Relaxed structures from a DFT study of the aqueous equilibrium [In(H2O)6]³⁺ + C2H2N3⁻ ⇌ [In(C2H3N3)(OH)(H2O)4]²⁺ + H2O; ligand, in any protonation state: 1,2,3-triazole

They can include metastable forms and fragments. Learned potentials proposed many of the starting structures.

A dissolved species (2 C, 12 H, 1 In, 3 N and 5 O atoms, charge +2, singlet), relaxed in B3LYP-D4 in a continuum of water:
23
pbc="F F F"
In 0.442 -0.771 -0.201
C -0.082 1.606 1.99
C -0.823 2.766 2.101
N -1.474 2.858 0.919
N -1.189 1.859 0.109
N -0.342 1.097 0.757
H 0.595 1.123 2.689
H -0.935 3.501 2.894
O -1.059 -0.243 -1.803
O 1.768 -1.227 1.292
O -1.309 -1.948 0.601
O 1.869 0.429 -1.476
O 0.847 -2.494 -1.604
H -2.124 3.587 0.614
H -0.686 -0.211 -2.701
H -1.435 0.644 -1.632
H 2.168 -2.093 1.123
H -1.92 -2.291 -0.074
H -1.054 -2.713 1.146
H 1.764 0.312 -2.436
H 2.807 0.253 -1.288
H 1.789 -2.731 -1.662
H 0.384 -3.314 -1.357

A dissolved species (2 C, 14 H, 1 In, 3 N and 6 O atoms, charge +2, singlet), relaxed in B3LYP-D4 in a continuum of water:
26
pbc="F F F"
In 0.667 -0.745 -0.043
C -2.399 2.361 -0.259
C -1.379 1.641 -0.847
N -0.936 0.764 0.091
N -1.609 0.894 1.208
N -2.484 1.853 0.992
H -3.042 3.16 -0.616
H -0.951 1.697 -1.844
O -0.073 -1.142 -2.26
O 1.798 0.777 -1.419
O 2.127 -2.173 -0.053
O 0.064 -1.237 2.194
O -1.011 -2.371 -0.017
O 1.952 0.778 1.299
H -3.125 2.128 1.741
H 0.514 -1.762 -2.724
H -0.111 -0.354 -2.827
H 2.459 1.263 -0.898
H 2.283 0.372 -2.157
H 2.94 -1.795 -0.423
H 0.791 -1.076 2.817
H -0.65 -0.631 2.468
H -1.096 -2.861 -0.85
H -0.896 -3.039 0.679
H 1.454 1.168 2.036
H 2.709 0.331 1.713

A dissolved species (2 C, 12 H, 1 In, 3 N and 5 O atoms, charge +2, singlet), relaxed in B3LYP-D4 in a continuum of water:
23
pbc="F F F"
In 0.023 -0.758 0.093
C 1.112 3.256 -0.767
C -0.28 3.356 -0.624
N -0.743 2.134 -0.336
N 0.328 1.335 -0.308
N 1.46 1.976 -0.563
H 1.849 4.022 -0.998
H -0.941 4.217 -0.712
O 2.119 -1.416 -0.161
O 0.32 -0.547 2.293
O -2.122 -0.124 0.144
O -0.286 -1.312 -2.044
O -0.457 -2.86 0.571
H 2.413 -2.094 0.474
H 2.774 -0.697 -0.11
H -0.216 0.156 2.7
H 0.162 -1.347 2.825
H -2.028 0.862 0.025
H -2.57 -0.266 0.995
H 0.211 -2.089 -2.354
H -1.215 -1.472 -2.288
H -1.071 -2.977 1.319
H -0.841 -3.356 -0.174

A dissolved species (2 C, 14 H, 1 In, 3 N and 6 O atoms, charge +2, singlet), relaxed in B3LYP-D4 in a continuum of water:
26
pbc="F F F"
In 0.096 -0.668 0.113
C -1.011 3.193 -1.448
C -0.335 3.6 -0.291
N 0.089 2.493 0.338
N -0.31 1.464 -0.402
N -0.976 1.853 -1.483
H -1.501 3.779 -2.223
H -0.144 4.596 0.103
O 1.017 -2.181 1.618
O 0.308 -2.732 -0.853
O 0.715 0.546 1.989
O 2.091 -0.445 -0.846
O -1.791 -1.092 1.179
O -1.204 -0.739 -1.823
H 1.955 -2.377 1.452
H 2.608 0.318 -0.534
H -2.293 -1.851 0.833
H -1.368 0.226 -2.018
H -0.259 -2.864 -1.631
H 0.662 1.492 1.681
H 0.143 -3.485 -0.26
H -1.69 -1.248 2.135
H 0.969 -1.911 2.55
H -2.077 -1.146 -1.692
H 1.629 0.397 2.281
H 2.676 -1.219 -0.767

A dissolved species (2 C, 14 H, 1 In, 3 N and 6 O atoms, charge +2, singlet), relaxed in B3LYP-D4 in a continuum of water:
26
pbc="F F F"
In 0.161 -0.679 0.151
C -1.174 3.146 -1.323
C -0.44 3.574 -0.21
N 0.07 2.482 0.379
N -0.336 1.442 -0.34
N -1.087 1.808 -1.372
H -1.738 3.715 -2.059
H -0.264 4.575 0.179
O 0.819 -2.152 1.795
O 0.417 -2.786 -0.736
O 1.028 0.574 1.909
O 2.12 -0.491 -0.888
O -1.772 -0.965 1.203
O -1.056 -0.777 -1.831
H 1.64 -2.635 1.598
H 2.624 0.31 -0.662
H -2.553 -0.878 0.629
H -1.33 0.172 -1.977
H 0.08 -2.853 -1.645
H 0.873 1.515 1.613
H -0.018 -3.499 -0.238
H -1.872 -1.813 1.671
H 0.965 -1.724 2.655
H -1.875 -1.294 -1.758
H 1.988 0.473 2.02
H 2.73 -1.24 -0.765

A dissolved species (2 C, 14 H, 1 In, 3 N and 6 O atoms, charge +2, singlet), relaxed in B3LYP-D4 in a continuum of water:
26
pbc="F F F"
In 0.104 -0.673 0.106
C -1.044 3.185 -1.435
C -0.362 3.595 -0.283
N 0.08 2.49 0.337
N -0.315 1.46 -0.402
N -0.995 1.845 -1.475
H -1.548 3.768 -2.203
H -0.178 4.592 0.113
O 0.987 -2.181 1.634
O 0.313 -2.75 -0.84
O 0.758 0.547 1.972
O 2.096 -0.461 -0.859
O -1.804 -1.064 1.156
O -1.171 -0.747 -1.843
H 1.912 -2.424 1.459
H 2.61 0.309 -0.559
H -2.214 -1.921 0.943
H -1.354 0.217 -2.027
H -0.222 -2.879 -1.641
H 0.688 1.494 1.665
H 0.109 -3.495 -0.25
H -1.744 -1.03 2.128
H 0.967 -1.878 2.557
H -2.037 -1.171 -1.72
H 1.682 0.406 2.233
H 2.683 -1.232 -0.766

A dissolved species with 12 outer waters (2 C, 36 H, 1 In, 3 N and 17 O atoms, charge +2, singlet), relaxed in B3LYP-D4 in a continuum of water:
59
pbc="F F F"
In 0.391 -0.759 0.043
C -0.197 0.418 3.037
C -0.589 1.603 3.632
N -0.601 2.502 2.623
N -0.252 1.953 1.477
N -0.006 0.688 1.721
H -0.054 -0.574 3.454
H -0.854 1.862 4.653
O -1.011 0.492 -1.095
O 1.834 -1.922 1.023
O -1.277 -1.987 0.852
O 2.019 0.532 -0.729
O 0.397 -2 -1.849
H -0.906 3.513 2.629
H -1.024 0.375 -2.073
H -1.891 0.835 -0.78
H 1.64 -2.87 0.903
H -1.493 -2.744 0.258
H -2.113 -1.484 1.077
H 1.835 1.046 -1.57
H 2.849 0.012 -0.838
H 1.273 -2.46 -1.99
H -0.255 -2.736 -1.721
O -3.307 1.55 -0.231
H -3.129 2.521 -0.146
H -4.041 1.472 -0.86
O 1.325 2.007 -2.814
H 0.693 1.405 -3.258
H 0.775 2.595 -2.248
O -3.326 -0.49 1.618
H -4.208 -0.889 1.607
H -3.384 0.287 1.014
O -1.139 -4.028 -0.932
H -0.327 -4.476 -0.586
H -1.69 -4.709 -1.346
O -1.631 5.004 2.373
H -2.028 4.844 1.483
H -1.004 5.733 2.247
O -0.409 -0.055 -3.67
H -0.087 -0.895 -3.278
H -0.99 -0.298 -4.407
O -0.027 3.55 -0.891
H 0.576 4.277 -0.671
H -0.008 2.955 -0.105
O -2.575 4.188 -0.089
H -1.693 4.078 -0.523
H -3.079 4.791 -0.657
O 2.714 -3.325 -2.02
H 3.106 -3.594 -2.864
H 3.352 -2.702 -1.59
O 1.333 -4.657 0.002
H 1.908 -4.366 -0.741
H 1.683 -5.514 0.287
O 3.917 -1.436 -0.512
H 3.235 -1.672 0.19
H 4.781 -1.418 -0.074
O 2.977 -1.19 3.342
H 3.452 -0.377 3.119
H 2.535 -1.463 2.494

A dissolved species with 12 outer waters (2 C, 38 H, 1 In, 3 N and 18 O atoms, charge +2, singlet), relaxed in B3LYP-D4 in a continuum of water:
62
pbc="F F F"
In 0.138 0.344 -0.082
C -4.094 1.221 0.528
C -3.019 0.945 -0.293
N -1.926 0.885 0.51
N -2.262 1.103 1.759
N -3.563 1.305 1.767
H -5.154 1.356 0.332
H -2.96 0.788 -1.366
O -0.484 0.034 -2.29
O 0.183 2.381 -1.205
O 2.08 -0.352 -0.384
O 0.346 -0.811 1.913
O -0.869 -1.845 -0.241
O 1.03 1.95 1.427
H -4.048 1.501 2.681
H -0.463 -0.854 -2.72
H 0.03 0.611 -2.902
H 0.537 3.172 -0.733
H 0.639 2.341 -2.075
H 2.425 -0.154 -1.278
H 0.848 -0.469 2.689
H -0.46 -1.258 2.251
H -1.509 -2.057 -0.97
H -0.102 -2.452 -0.36
H 0.563 1.983 2.305
H 1.944 1.632 1.625
O 3.402 0.613 1.7
H 3.044 0.194 0.86
H 4.249 1.023 1.472
O 1.928 0.075 3.982
H 2.63 0.254 3.315
H 2.254 -0.666 4.515
O 3.09 -0.214 -3.075
H 4.04 -0.14 -3.25
H 2.854 -1.16 -3.24
O 1.246 1.673 -3.615
H 2 1.033 -3.562
H 1.18 1.967 -4.535
O -2.588 -2.531 -2.214
H -1.892 -2.6 -2.905
H -2.917 -3.433 -2.086
O -0.318 1.883 3.775
H 0.252 1.165 4.109
H -1.054 1.446 3.297
O 1.088 4.463 0.351
H 1.988 4.765 0.153
H 1.201 3.682 0.94
O 1.64 -2.946 -0.609
H 1.912 -1.992 -0.441
H 2.116 -3.488 0.037
O -0.411 -2.251 -3.843
H -0.49 -1.968 -4.767
H 0.53 -2.541 -3.726
O 2.175 -2.809 -3.248
H 2.065 -3.016 -2.283
H 2.674 -3.545 -3.633
O -4.803 1.803 4.157
H -4.834 1.018 4.728
H -4.338 2.472 4.685
O -2.034 -2.192 2.231
H -1.952 -3.101 2.555
H -1.774 -2.234 1.282
